Relaxed point defects in Cd2Te2O7 (P-1)

Each is one defect in a periodic cell, named by the atoms that it adds and removes. Nearby atoms may have rearranged, and its site needn't be the most stable one. Unless it was free, the lattice is the bulk crystal's, which may come from another functional.

Te in place of one Cd atom (Cd15O56Te17, charge +2), loosely relaxed in r2SCAN:
88
Lattice="-5.5952 8.1458 -0.0022 -1.9343 -0.0917 -9.8323 -9.2963 -8.1498 0.0061" pbc="T T T"
Cd -13.114 -0.063 -9.783
Cd -5.636 -0.065 -9.788
O -11.332 1.182 -9.198
O -7.433 1.166 -9.206
O -3.805 1.161 -9.178
O -14.884 1.176 -9.146
Cd -9.381 5.226 -8.753
O -12.877 -4.414 -8.707
Cd -7.506 -3.129 -8.713
Cd -11.242 -2.911 -8.702
O -11.039 3.728 -8.736
Cd -5.711 5.007 -8.719
O -9.587 -4.405 -8.517
O -7.783 3.701 -8.524
O -9.363 -1.528 -8.25
O -7.554 6.616 -8.23
O -5.635 -1.586 -8.095
O -13.085 -1.538 -8.073
O -5.641 2.591 -7.683
Te -7.513 2.105 -7.556
Te -11.19 2.18 -7.605
Te -3.761 2.189 -7.593
O -13.079 2.651 -7.552
Te -9.351 -5.986 -7.526
O -9.368 1.501 -7.456
O -11.192 -6.518 -7.315
O -7.057 0.335 -6.674
O -11.639 0.447 -6.582
O -4.189 0.461 -6.572
O -14.497 0.478 -6.547
O -5.938 5.616 -6.487
Te -9.378 -1.256 -6.401
Te -5.56 -0.868 -6.384
Te -13.067 -0.844 -6.358
O -7.927 -2.552 -6.343
O -10.95 -2.313 -6.251
O -9.115 5.774 -6.291
Te -7.464 6.749 -6.343
O -11.021 3.092 -5.985
O -3.688 3.102 -5.967
O -9.414 -5.122 -5.778
O -7.576 2.802 -5.809
Cd -5.623 3.944 -5.031
Te -7.63 -4.137 -4.938
Cd -11.317 -4.022 -4.816
Cd -9.308 4.084 -4.847
O -7.295 5.266 -4.091
O -9.027 -3.113 -3.968
O -5.989 -3.222 -3.864
O -13.226 -3.134 -3.884
O -7.872 -5.657 -3.513
Te -7.483 1.288 -3.532
O -5.866 2.299 -3.522
Te -9.422 -6.86 -3.448
O -10.926 -5.724 -3.382
Te -11.112 0.723 -3.442
Te -3.796 0.779 -3.43
O -9.069 2.366 -3.433
O -9.69 -0.591 -3.275
O -5.188 -0.581 -3.255
O -12.577 -0.528 -3.234
O -2.287 -0.43 -3.188
O -3.763 -2.782 -2.5
O -11.122 -2.767 -2.421
O -7.451 -1.645 -2.254
Te -7.457 5.919 -2.34
O -5.584 6.525 -2.293
Te -13.033 -2.27 -2.245
Te -5.595 -2.286 -2.219
Te -9.288 -2.248 -2.206
O -11.16 1.436 -1.735
O -3.765 1.458 -1.706
O -9.283 -6.715 -1.591
O -7.46 1.419 -1.647
O -7.251 4.307 -1.393
O -9.068 -3.826 -1.232
O -3.888 4.309 -1.152
Cd -11.155 -5.142 -1.086
O -5.754 -3.863 -1.144
Cd -5.607 2.834 -1.092
Cd -9.257 2.995 -1.142
Cd -7.43 -5.336 -1.029
O -2.048 -1.326 -0.683
O -12.857 -1.313 -0.631
O -9.463 -1.263 -0.625
O -5.41 -1.328 -0.617
Cd -7.424 -0.004 -0.041
Cd -5.584 8.079 -0.042

Te in place of one Cd atom (Cd15O56Te17, charge +4), loosely relaxed in r2SCAN:
88
Lattice="-5.5952 8.1458 -0.0022 -1.9343 -0.0917 -9.8323 -9.2963 -8.1498 0.0061" pbc="T T T"
Cd -2.079 -0.089 -9.801
O -14.543 0.993 -9.152
O -7.38 1.169 -9.198
O -3.959 1.238 -9.228
O -11.663 0.974 -9.125
Cd -7.513 -3.156 -8.768
O -11.045 3.55 -8.77
O -9.593 -4.645 -8.651
O -12.945 -4.389 -8.658
Cd -11.194 -3.046 -8.746
Cd -9.382 5.19 -8.748
Cd -5.799 4.825 -8.642
O -7.812 3.646 -8.514
O -9.473 -1.596 -8.352
O -13.053 -1.333 -8.299
O -7.433 6.564 -8.286
O -5.619 -1.643 -8.135
O -11.171 -6.704 -7.676
O -9.479 1.401 -7.671
Te -3.79 2.145 -7.59
Te -9.353 -6.075 -7.458
Te -11.249 2.137 -7.517
Te -7.559 2.052 -7.535
O -5.678 2.602 -7.479
O -13.1 2.629 -7.448
O -7.106 0.274 -6.689
O -7.896 -2.651 -6.567
O -14.495 0.348 -6.559
O -4.195 0.394 -6.638
Te -9.344 -1.446 -6.464
O -5.861 5.596 -6.487
O -11.034 -2.4 -6.402
Te -13.044 -0.92 -6.397
Te -5.594 -0.923 -6.421
O -11.691 0.447 -6.433
O -9.035 5.71 -6.36
Te -7.421 6.719 -6.387
O -3.562 2.985 -5.954
O -11.024 3.061 -5.931
O -9.541 -5.309 -5.781
O -7.742 2.731 -5.8
Cd -5.633 3.877 -5.061
Cd -7.453 -4.225 -5.024
Cd -11.224 -4.024 -4.814
Cd -9.341 4.17 -4.785
O -9.138 -2.942 -4.053
O -7.233 5.316 -4.045
O -13.245 -3.164 -3.907
O -5.819 -3.085 -3.891
Te -7.554 1.329 -3.457
O -5.939 2.337 -3.485
Te -9.333 -6.802 -3.375
O -7.641 -5.85 -3.436
O -12.58 -0.552 -3.411
Te -11.228 0.816 -3.448
Te -3.788 0.825 -3.425
O -9.114 2.452 -3.358
O -10.779 -5.594 -3.269
O -9.778 -0.452 -3.282
O -5.186 -0.492 -3.209
O -2.276 -0.372 -3.154
O -11.172 -2.734 -2.38
O -3.703 -2.699 -2.365
Te -9.324 -2.172 -2.377
Te -13.022 -2.237 -2.32
Te -5.592 -2.243 -2.255
Te -7.417 5.996 -2.31
O -7.506 -1.542 -2.165
O -5.497 6.647 -2.178
O -3.764 1.544 -1.71
O -7.542 1.486 -1.558
O -9.202 -6.652 -1.487
O -11.219 1.229 -1.544
O -7.165 4.402 -1.331
O -5.732 -3.858 -1.18
O -9.079 -3.6 -1.183
Cd -9.176 3.223 -1.202
Cd -7.483 -5.203 -1.091
Cd -11.164 -5.091 -1.07
Cd -5.594 2.859 -1.095
O -3.935 4.5 -1.074
O -12.612 -1.071 -0.716
O -9.727 -1.09 -0.688
O -5.423 -1.335 -0.619
O -2 -1.267 -0.645
Te -11.169 -0.005 -0.004
Cd -7.301 -0.008 -0.042
Cd -3.723 -0.003 -0.006

Te in place of one Cd atom (Cd15O56Te17, charge -2), loosely relaxed in r2SCAN:
88
Lattice="-5.5952 8.1458 -0.0022 -1.9343 -0.0917 -9.8323 -9.2963 -8.1498 0.0061" pbc="T T T"
Cd -5.698 -0.058 -9.782
Te -13.241 -0.154 -9.663
O -11.037 1.215 -9.269
O -3.923 1.215 -9.26
O -15.074 1.182 -9.191
O -7.487 1.166 -9.152
O -9.546 -4.403 -8.779
Cd -7.479 -3.192 -8.756
Cd -11.197 -2.948 -8.803
O -12.913 -4.401 -8.74
O -10.932 3.758 -8.696
Cd -5.719 4.98 -8.707
Cd -9.358 5.308 -8.745
O -7.831 3.695 -8.523
O -7.609 6.745 -8.268
O -9.412 -1.567 -8.217
O -12.932 -1.584 -8.1
O -5.624 -1.545 -8.076
O -13.006 2.507 -7.968
O -5.705 2.61 -7.718
Te -9.402 -5.903 -7.603
Te -11.168 2.157 -7.639
Te -3.827 2.189 -7.636
Te -7.563 2.118 -7.519
O -11.348 -6.511 -7.391
O -9.371 1.529 -7.271
O -11.623 0.422 -6.615
O -7.066 0.379 -6.604
O -4.256 0.461 -6.612
O -7.74 -2.7 -6.546
O -14.423 0.177 -6.491
O -6.065 5.551 -6.548
Te -5.602 -0.871 -6.354
Te -7.461 6.815 -6.396
O -10.743 -2.762 -6.341
Te -9.266 -1.586 -6.307
Te -12.956 -0.947 -6.257
O -9.108 5.817 -6.299
O -11.143 3.093 -6.006
O -3.795 3.123 -6.018
O -7.623 2.871 -5.803
Cd -5.722 3.933 -5.055
Cd -7.371 -4.217 -4.89
O -9.385 -5.256 -4.792
Cd -11.385 -4.174 -4.763
Cd -9.36 4.158 -4.81
O -8.806 -2.625 -4.131
O -12.423 -0.421 -4.047
O -7.341 5.25 -4.022
O -13.345 -3.383 -3.858
O -5.747 -3.088 -3.857
Te -9.386 -6.745 -3.625
Te -11.28 0.96 -3.542
O -5.933 2.368 -3.477
O -11.328 -6.059 -3.409
Te -3.72 0.866 -3.418
Te -7.516 1.341 -3.446
O -12.994 2.12 -3.433
O -8.942 2.592 -3.285
O -2.374 -0.484 -3.21
O -9.755 -0.394 -3.161
O -5.205 -0.542 -3.099
O -11.037 -2.986 -2.712
Te -12.993 -2.308 -2.378
Te -9.324 -2.132 -2.408
Te -7.462 5.971 -2.293
O -3.716 -2.735 -2.239
Te -5.586 -2.23 -2.198
O -5.651 6.586 -2.238
O -7.471 -1.536 -2.021
O -9.372 -6.436 -1.713
O -3.848 1.483 -1.661
O -11.471 1.049 -1.619
O -7.422 1.418 -1.574
O -8.999 -3.649 -1.341
O -7.16 4.405 -1.269
Cd -11.184 -5.099 -1.164
O -5.719 -3.897 -1.206
Cd -7.462 -5.277 -1.129
Cd -5.59 2.865 -1.079
Cd -9.132 3.112 -1.066
O -3.851 4.376 -1.096
O -9.882 -1.293 -0.678
O -2.054 -1.229 -0.64
O -5.401 -1.396 -0.505
O -12.758 -1.181 -0.213
Cd -0.104 0.05 -0.179
Cd -7.35 -0.066 0.001

Te in place of one Cd atom (Cd15O56Te17, charge -4), loosely relaxed in r2SCAN:
88
Lattice="-5.5952 8.1458 -0.0022 -1.9343 -0.0917 -9.8323 -9.2963 -8.1498 0.0061" pbc="T T T"
Cd -9.398 -0.049 -9.77
Cd -7.513 7.958 -9.815
O -11.363 1.204 -9.218
O -7.417 1.311 -9.205
O -4.203 1.261 -9.22
O -14.885 1.044 -9.048
O -9.51 -4.5 -8.864
Cd -7.511 -3.011 -8.793
Cd -11.233 -2.882 -8.803
O -11.137 3.724 -8.696
Cd -5.663 5.018 -8.682
Cd -9.432 5.2 -8.682
O -12.968 -4.397 -8.609
O -9.332 -1.638 -8.284
O -5.653 -1.564 -8.164
O -12.99 -1.48 -8.164
O -7.819 3.761 -8.18
O -7.48 6.409 -8.132
O -11.437 -6.801 -7.746
Te -11.301 2.136 -7.57
Te -3.857 2.142 -7.582
O -13.149 2.615 -7.567
O -9.447 1.539 -7.538
Te -7.58 2.056 -7.461
Te -9.444 -6.086 -7.438
O -5.705 2.714 -7.344
O -7.112 0.315 -6.778
O -7.726 -2.666 -6.574
O -11.716 0.509 -6.59
O -10.901 -2.697 -6.516
O -4.343 0.493 -6.549
O -5.502 5.919 -6.47
Te -13.126 -0.989 -6.38
Te -5.579 -0.971 -6.386
O -14.492 0.362 -6.446
O -3.831 -2.096 -6.347
Te -9.322 -1.61 -6.293
Te -7.455 6.681 -6.22
O -11.108 3.117 -5.983
O -3.505 3 -5.946
O -7.769 2.589 -5.667
Cd -5.511 3.962 -5.193
O -7.43 5.178 -5.078
Cd -9.402 4.127 -4.984
Cd -7.427 -4.186 -4.945
O -9.332 -5.335 -4.773
Cd -11.189 -3.991 -4.662
O -9.253 -2.642 -4.538
O -5.677 -3.243 -3.867
O -13.206 -3.176 -3.847
Te -9.345 -6.826 -3.572
Te -7.519 1.486 -3.578
Te -3.513 0.889 -3.52
O -6.023 2.648 -3.491
O -4.8 -0.702 -3.373
Te -11.296 0.912 -3.434
O -13.002 2.054 -3.416
O -11.208 -5.932 -3.288
O -2.143 -0.365 -3.32
O -8.965 2.681 -3.329
O -9.717 -0.379 -3.202
O -12.551 -0.536 -3.144
O -7.246 -1.264 -2.776
Te -9.13 -2.056 -2.468
Te -5.596 -2.125 -2.355
O -11.126 -2.774 -2.306
Te -12.963 -2.299 -2.193
Te -7.436 5.783 -2.169
O -5.484 6.432 -2.17
O -3.917 -2.913 -1.814
O -3.843 1.4 -1.749
O -10.996 1.529 -1.699
O -9.327 -6.71 -1.635
O -7.432 1.437 -1.65
O -6.445 -3.545 -1.227
Cd -5.588 2.789 -1.16
Cd -11.282 -5.225 -1.055
Cd -9.166 2.949 -1.058
O -3.906 4.279 -1.072
O -9.249 -4.183 -0.95
Te -7.64 -5.117 -0.85
O -7.175 4.319 -0.946
O -9.277 -1.246 -0.684
O -5.584 -1.203 -0.688
O -1.947 -1.24 -0.64
O -12.816 -1.342 -0.547
Cd -3.823 -0.05 -0.051
Cd -11.101 -0.001 -0.078

Te in place of one Cd atom (Cd15O56Te17, charge +3, atomic moments summing to 0.9 μB), loosely relaxed in r2SCAN:
88
Lattice="-5.5952 8.1458 -0.0022 -1.9343 -0.0917 -9.8323 -9.2963 -8.1498 0.0061" pbc="T T T"
Cd -2.062 -0.085 -9.812
O -7.382 1.174 -9.194
O -3.955 1.235 -9.227
O -11.571 1.023 -9.11
O -14.638 1.054 -9.145
Cd -7.521 -3.156 -8.755
Cd -11.199 -3.016 -8.757
O -11.044 3.596 -8.756
Cd -9.381 5.198 -8.751
O -12.939 -4.39 -8.667
Cd -5.781 4.855 -8.663
O -9.589 -4.583 -8.619
O -7.803 3.661 -8.512
O -9.458 -1.579 -8.318
O -7.444 6.576 -8.283
O -13.035 -1.405 -8.228
O -5.618 -1.626 -8.132
O -11.193 -6.673 -7.651
O -9.448 1.434 -7.626
Te -3.788 2.155 -7.593
Te -9.358 -6.061 -7.474
Te -11.241 2.145 -7.528
Te -7.551 2.068 -7.533
O -13.097 2.627 -7.45
O -5.673 2.611 -7.494
O -7.092 0.294 -6.68
O -14.502 0.345 -6.574
O -4.197 0.405 -6.63
O -7.869 -2.628 -6.547
O -5.888 5.58 -6.488
O -11.005 -2.411 -6.373
Te -9.337 -1.439 -6.43
Te -13.043 -0.91 -6.371
Te -5.593 -0.915 -6.416
O -11.677 0.446 -6.434
O -9.045 5.722 -6.36
Te -7.423 6.724 -6.385
O -3.578 3.002 -5.954
O -11.02 3.074 -5.94
O -9.543 -5.315 -5.783
O -7.717 2.75 -5.795
Cd -5.635 3.877 -5.057
Cd -7.451 -4.225 -5.032
Cd -11.226 -4.024 -4.805
Cd -9.34 4.171 -4.788
O -9.135 -2.934 -4.054
O -7.259 5.298 -4.05
O -13.25 -3.176 -3.9
O -5.803 -3.102 -3.889
O -7.672 -5.838 -3.465
Te -11.229 0.808 -3.47
Te -7.552 1.324 -3.459
O -5.93 2.326 -3.485
Te -9.34 -6.809 -3.408
O -12.594 -0.549 -3.407
Te -3.789 0.816 -3.428
O -9.087 2.468 -3.357
O -10.808 -5.62 -3.289
O -9.77 -0.447 -3.267
O -5.184 -0.504 -3.215
O -2.29 -0.393 -3.163
O -11.175 -2.728 -2.384
Te -9.319 -2.186 -2.364
O -3.708 -2.709 -2.349
Te -5.594 -2.253 -2.252
Te -13.032 -2.246 -2.312
Te -7.425 5.98 -2.312
O -7.483 -1.574 -2.19
O -5.528 6.615 -2.223
O -3.765 1.527 -1.712
O -11.236 1.304 -1.614
O -7.531 1.472 -1.562
O -9.218 -6.669 -1.519
O -7.173 4.386 -1.334
O -5.738 -3.858 -1.171
O -9.085 -3.663 -1.218
Cd -9.195 3.194 -1.183
Cd -7.477 -5.232 -1.081
Cd -11.157 -5.091 -1.082
Cd -5.595 2.85 -1.093
O -3.933 4.454 -1.089
O -9.632 -1.153 -0.695
O -12.703 -1.123 -0.73
O -5.426 -1.333 -0.617
O -1.998 -1.272 -0.648
Te -11.168 -0.005 -0.005
Cd -7.318 -0.013 -0.031
Cd -3.723 -0.003 -0.006

Te in place of one Cd atom (Cd15O56Te17, charge +1, atomic moments summing to 0.9 μB), loosely relaxed in r2SCAN:
88
Lattice="-5.5952 8.1458 -0.0022 -1.9343 -0.0917 -9.8323 -9.2963 -8.1498 0.0061" pbc="T T T"
Cd -13.107 -0.072 -9.819
Cd -5.611 -0.059 -9.787
O -14.878 1.158 -9.152
O -11.328 1.174 -9.214
O -7.404 1.161 -9.211
O -3.806 1.166 -9.163
O -11.025 3.718 -8.764
Cd -9.375 5.22 -8.752
O -12.89 -4.411 -8.689
Cd -7.48 -3.134 -8.726
Cd -11.232 -2.925 -8.679
Cd -5.717 5.012 -8.731
O -9.568 -4.419 -8.523
O -7.787 3.685 -8.53
O -9.33 -1.54 -8.237
O -7.56 6.618 -8.217
O -5.596 -1.579 -8.079
O -13.097 -1.538 -8.073
Te -7.51 2.092 -7.559
Te -11.164 2.168 -7.628
Te -3.755 2.19 -7.579
O -13.059 2.625 -7.563
O -5.639 2.589 -7.648
Te -9.335 -6.004 -7.54
O -9.348 1.454 -7.503
O -11.185 -6.522 -7.329
O -7.041 0.327 -6.669
O -11.619 0.435 -6.587
O -14.486 0.466 -6.542
O -4.174 0.468 -6.544
O -5.951 5.582 -6.497
O -7.887 -2.593 -6.381
Te -9.346 -1.294 -6.385
Te -5.541 -0.87 -6.367
Te -13.047 -0.849 -6.36
O -10.941 -2.33 -6.268
O -9.115 5.787 -6.278
Te -7.452 6.738 -6.328
O -10.939 3.084 -6.041
O -3.668 3.105 -5.954
O -9.412 -5.14 -5.804
O -7.601 2.799 -5.819
Te -7.662 -4.172 -4.972
Cd -5.635 3.916 -5.034
Cd -11.306 -3.997 -4.776
Cd -9.323 4.109 -4.835
O -9.031 -3.189 -4.091
O -7.278 5.297 -4.109
O -5.976 -3.216 -3.865
O -13.267 -3.129 -3.895
O -7.934 -5.663 -3.495
Te -11.203 0.824 -3.461
Te -7.526 1.278 -3.518
O -5.893 2.282 -3.52
Te -9.451 -6.886 -3.43
O -10.954 -5.744 -3.388
Te -3.791 0.808 -3.428
O -9.051 2.427 -3.418
O -9.77 -0.393 -3.339
O -5.159 -0.555 -3.249
O -12.624 -0.504 -3.246
O -2.286 -0.413 -3.179
O -3.746 -2.774 -2.534
O -11.193 -2.811 -2.389
Te -13.051 -2.261 -2.255
Te -7.456 5.926 -2.347
O -5.598 6.549 -2.295
Te -5.574 -2.281 -2.217
Te -9.297 -2.233 -2.165
O -7.369 -1.621 -2.177
O -11.213 1.486 -1.719
O -3.758 1.481 -1.699
O -9.321 -6.725 -1.577
O -7.477 1.411 -1.634
O -7.252 4.309 -1.414
O -9.108 -3.843 -1.182
Cd -11.17 -5.109 -1.089
O -5.731 -3.866 -1.147
Cd -5.626 2.823 -1.095
Cd -9.279 2.985 -1.146
O -3.954 4.326 -1.142
Cd -7.446 -5.318 -1.034
O -2.042 -1.334 -0.681
O -5.32 -1.356 -0.591
O -12.875 -1.304 -0.635
O -9.442 -1.27 -0.531
Cd -7.398 -0.04 -0.047
Cd -5.581 8.078 -0.03

Te in place of one Cd atom (Cd15O56Te17, charge -1, atomic moments summing to 0.9 μB), loosely relaxed in r2SCAN:
88
Lattice="-5.5952 8.1458 -0.0022 -1.9343 -0.0917 -9.8323 -9.2963 -8.1498 0.0061" pbc="T T T"
Cd -5.705 -0.067 -9.778
Te -13.138 -0.069 -9.749
O -3.955 1.218 -9.257
O -15.064 1.143 -9.23
O -11.068 1.109 -9.214
O -7.496 1.148 -9.14
O -9.569 -4.425 -8.81
Cd -7.484 -3.2 -8.764
Cd -11.217 -2.957 -8.783
Cd -9.351 5.283 -8.752
O -12.929 -4.405 -8.72
O -10.91 3.694 -8.741
Cd -5.718 4.966 -8.708
O -7.827 3.673 -8.522
O -7.481 6.683 -8.324
O -9.421 -1.584 -8.229
O -13.024 -1.616 -8.125
O -5.631 -1.579 -8.081
O -13.013 2.486 -8.023
O -5.711 2.598 -7.683
Te -9.411 -5.927 -7.638
Te -11.184 2.141 -7.63
Te -3.835 2.178 -7.622
O -11.353 -6.548 -7.451
Te -7.572 2.101 -7.507
O -9.388 1.512 -7.254
O -11.705 0.424 -6.554
O -7.072 0.354 -6.596
O -4.253 0.437 -6.623
O -7.777 -2.733 -6.542
O -14.502 0.153 -6.524
O -5.991 5.559 -6.53
O -10.794 -2.74 -6.352
Te -5.604 -0.888 -6.363
O -9.05 5.779 -6.363
Te -7.42 6.804 -6.432
Te -9.285 -1.594 -6.326
Te -13.038 -0.973 -6.326
O -11.167 3.105 -6.021
O -3.764 3.091 -5.993
O -7.623 2.859 -5.793
Cd -5.702 3.916 -5.047
Cd -7.379 -4.222 -4.868
O -9.376 -5.275 -4.792
Cd -9.355 4.169 -4.834
Cd -11.358 -4.141 -4.736
O -8.899 -2.679 -4.109
O -7.295 5.288 -4.025
O -13.328 -3.298 -3.887
O -5.746 -3.081 -3.877
Te -9.412 -6.743 -3.599
O -12.489 -0.535 -3.599
Te -11.288 0.919 -3.504
Te -7.529 1.35 -3.456
O -5.942 2.381 -3.458
O -11.332 -6.01 -3.372
Te -3.726 0.88 -3.409
O -12.982 2.083 -3.405
O -8.988 2.574 -3.328
O -2.354 -0.45 -3.182
O -5.195 -0.54 -3.118
O -9.709 -0.371 -3.148
O -11.112 -2.809 -2.629
Te -13.012 -2.275 -2.355
Te -9.31 -2.099 -2.392
O -3.701 -2.737 -2.271
Te -7.449 5.985 -2.293
Te -5.567 -2.229 -2.217
O -5.608 6.645 -2.184
O -7.457 -1.56 -2.041
O -9.372 -6.42 -1.693
O -3.87 1.488 -1.651
O -11.235 1.246 -1.585
O -7.473 1.435 -1.577
O -9.088 -3.648 -1.348
O -7.147 4.415 -1.286
O -5.724 -3.882 -1.221
Cd -7.486 -5.234 -1.139
Cd -11.202 -5.108 -1.133
Cd -5.608 2.856 -1.058
Cd -9.164 3.112 -1.107
O -3.858 4.399 -1.074
O -9.762 -1.216 -0.651
O -2.048 -1.234 -0.631
O -12.589 -1.141 -0.565
O -5.392 -1.394 -0.524
Cd -0.141 0.09 -0.147
Cd -7.333 -0.08 -0.022

Te in place of one Cd atom (Cd15O56Te17, charge -3, atomic moments summing to 0.9 μB), loosely relaxed in r2SCAN:
88
Lattice="-5.5952 8.1458 -0.0022 -1.9343 -0.0917 -9.8323 -9.2963 -8.1498 0.0061" pbc="T T T"
Cd -9.381 -0.068 -9.774
Cd -7.523 8.004 -9.8
O -11.308 1.193 -9.24
O -4.2 1.222 -9.211
O -7.46 1.28 -9.191
O -9.847 -4.548 -9.082
O -14.902 0.996 -9.064
O -12.938 -4.432 -8.701
Cd -7.492 -3.089 -8.738
Cd -11.266 -2.87 -8.685
O -11.064 3.724 -8.726
Cd -5.679 5.037 -8.662
Cd -9.413 5.238 -8.693
O -9.31 -1.618 -8.216
O -7.856 3.747 -8.16
O -5.7 -1.588 -8.149
O -12.985 -1.485 -8.115
O -7.482 6.419 -8.14
O -13.171 2.675 -7.79
O -11.446 -6.819 -7.69
Te -3.875 2.135 -7.599
Te -11.318 2.161 -7.609
Te -9.495 -6.064 -7.53
Te -7.602 2.044 -7.455
O -9.472 1.523 -7.447
O -5.718 2.709 -7.402
O -7.144 0.291 -6.76
O -11.791 0.558 -6.603
O -7.784 -2.742 -6.492
O -14.555 0.403 -6.479
O -4.367 0.506 -6.524
O -5.518 5.933 -6.451
O -10.842 -2.709 -6.413
O -3.85 -2.096 -6.363
Te -5.588 -0.971 -6.379
Te -13.185 -0.923 -6.353
Te -9.296 -1.603 -6.283
Te -7.478 6.682 -6.219
O -11.174 3.143 -6.014
O -3.546 3.058 -5.995
O -7.724 2.589 -5.656
Cd -5.531 3.977 -5.177
O -7.458 5.191 -5.057
Cd -9.409 4.094 -5.031
O -9.381 -5.416 -4.907
Cd -7.431 -4.23 -4.858
Cd -11.235 -4.043 -4.655
O -9.236 -2.753 -4.296
O -5.632 -3.267 -3.845
O -13.192 -3.156 -3.809
Te -7.503 1.468 -3.589
Te -9.387 -6.72 -3.513
Te -11.192 0.91 -3.452
Te -3.617 0.879 -3.489
O -6.007 2.634 -3.485
O -8.985 2.635 -3.361
O -7.485 -5.994 -3.319
O -4.972 -0.621 -3.314
O -2.252 -0.373 -3.317
O -9.628 -0.252 -3.297
O -11.218 -5.881 -3.245
O -12.39 -0.579 -3.158
O -7.323 -1.562 -2.643
Te -9.22 -2.059 -2.443
Te -5.541 -2.194 -2.305
O -11.121 -2.903 -2.179
Te -12.952 -2.28 -2.156
Te -7.364 5.822 -2.186
O -5.42 6.575 -2.157
O -3.785 -2.823 -1.896
O -8.801 -3.935 -1.764
O -7.442 1.405 -1.663
O -3.872 1.41 -1.713
O -10.953 1.495 -1.703
O -9.367 -6.466 -1.48
O -6.064 -3.741 -1.145
Cd -5.622 2.787 -1.131
Cd -9.167 2.993 -1.09
Cd -11.34 -5.198 -1.046
Te -7.528 -5.169 -1.044
O -7.156 4.348 -0.965
O -3.976 4.314 -1.042
O -9.264 -1.343 -0.605
O -5.588 -1.268 -0.645
O -1.912 -1.214 -0.645
O -12.747 -1.335 -0.526
Cd -3.831 -0.073 -0.041
Cd -11.079 0.017 -0.025

Te in place of one O atom (Cd16O55Te17, charge +2), loosely relaxed in r2SCAN:
88
Lattice="-5.5952 8.1458 -0.0022 -1.9343 -0.0917 -9.8323 -9.2963 -8.1498 0.0061" pbc="T T T"
Cd -11.217 -8.213 -9.785
Cd -9.36 0.002 -9.807
O -14.841 1.165 -9.322
O -11.348 1.21 -9.3
O -7.344 1.185 -9.178
O -3.908 1.204 -9.22
O -11.043 3.739 -8.784
O -12.91 -4.405 -8.728
Cd -7.552 -3.153 -8.678
Cd -11.253 -2.949 -8.738
Cd -5.721 5.025 -8.691
Cd -9.355 5.218 -8.729
O -9.62 -4.446 -8.523
O -7.775 3.709 -8.431
O -9.526 -1.49 -8.273
O -13.106 -1.6 -8.161
O -7.477 6.626 -8.204
O -5.607 -1.59 -8.13
Te -9.358 -6.088 -7.677
Te -11.183 2.184 -7.682
Te -3.773 2.199 -7.621
O -13.095 2.583 -7.639
O -11.207 -6.598 -7.522
O -9.356 1.475 -7.544
Te -7.49 2.094 -7.524
O -5.636 2.647 -7.549
O -14.545 0.332 -6.797
O -7.026 0.342 -6.657
O -11.609 0.383 -6.739
O -4.154 0.451 -6.614
O -7.972 -2.476 -6.527
Te -9.458 -1.275 -6.431
Te -13.032 -0.901 -6.445
Te -5.528 -0.863 -6.431
O -5.959 5.599 -6.395
O -11.055 -2.331 -6.3
O -9.11 5.809 -6.311
Te -7.454 6.774 -6.334
O -10.995 3.103 -6.084
O -3.595 3.071 -5.981
O -9.455 -5.366 -5.846
O -7.594 2.734 -5.749
Cd -5.599 3.954 -4.978
Cd -9.269 4.027 -4.928
Cd -11.248 -4.058 -4.806
Te -7.851 -5.809 -4.747
Cd -7.234 -3.189 -4.692
O -9.391 -2.974 -3.992
O -7.449 5.179 -3.947
O -13.141 -3.237 -3.813
O -5.359 -3.175 -3.739
Te -11.046 0.675 -3.48
Te -7.485 1.254 -3.544
O -5.838 2.258 -3.548
Te -9.757 -7.261 -3.407
O -11.14 -5.95 -3.447
Te -3.88 0.838 -3.425
O -9.096 2.309 -3.427
O -12.486 -0.622 -3.306
O -5.208 -0.552 -3.115
O -9.605 -0.49 -3.106
O -2.391 -0.45 -3.058
O -7.405 -1.926 -2.585
O -5.581 6.518 -2.478
Te -13.036 -2.272 -2.216
Te -9.31 -2.311 -2.241
Te -7.426 5.895 -2.22
O -11.171 -2.751 -2.052
Te -5.524 -2.265 -2.107
O -3.675 -2.64 -1.838
O -11.269 1.481 -1.827
O -9.312 -6.74 -1.665
O -7.43 1.418 -1.667
O -3.802 1.49 -1.69
O -9.07 -3.922 -1.312
O -7.149 4.31 -1.269
Cd -9.254 3.029 -1.166
Cd -7.435 -5.322 -1.099
Cd -11.209 -5.122 -1.113
O -5.782 -3.85 -1.072
O -3.978 4.353 -1.078
Cd -5.593 2.803 -1.049
O -12.962 -1.224 -0.66
O -9.293 -1.324 -0.649
O -1.818 -1.257 -0.599
O -5.603 -1.271 -0.524
Cd -11.125 -0.047 -0.076
Cd -3.695 -0.054 -0.03
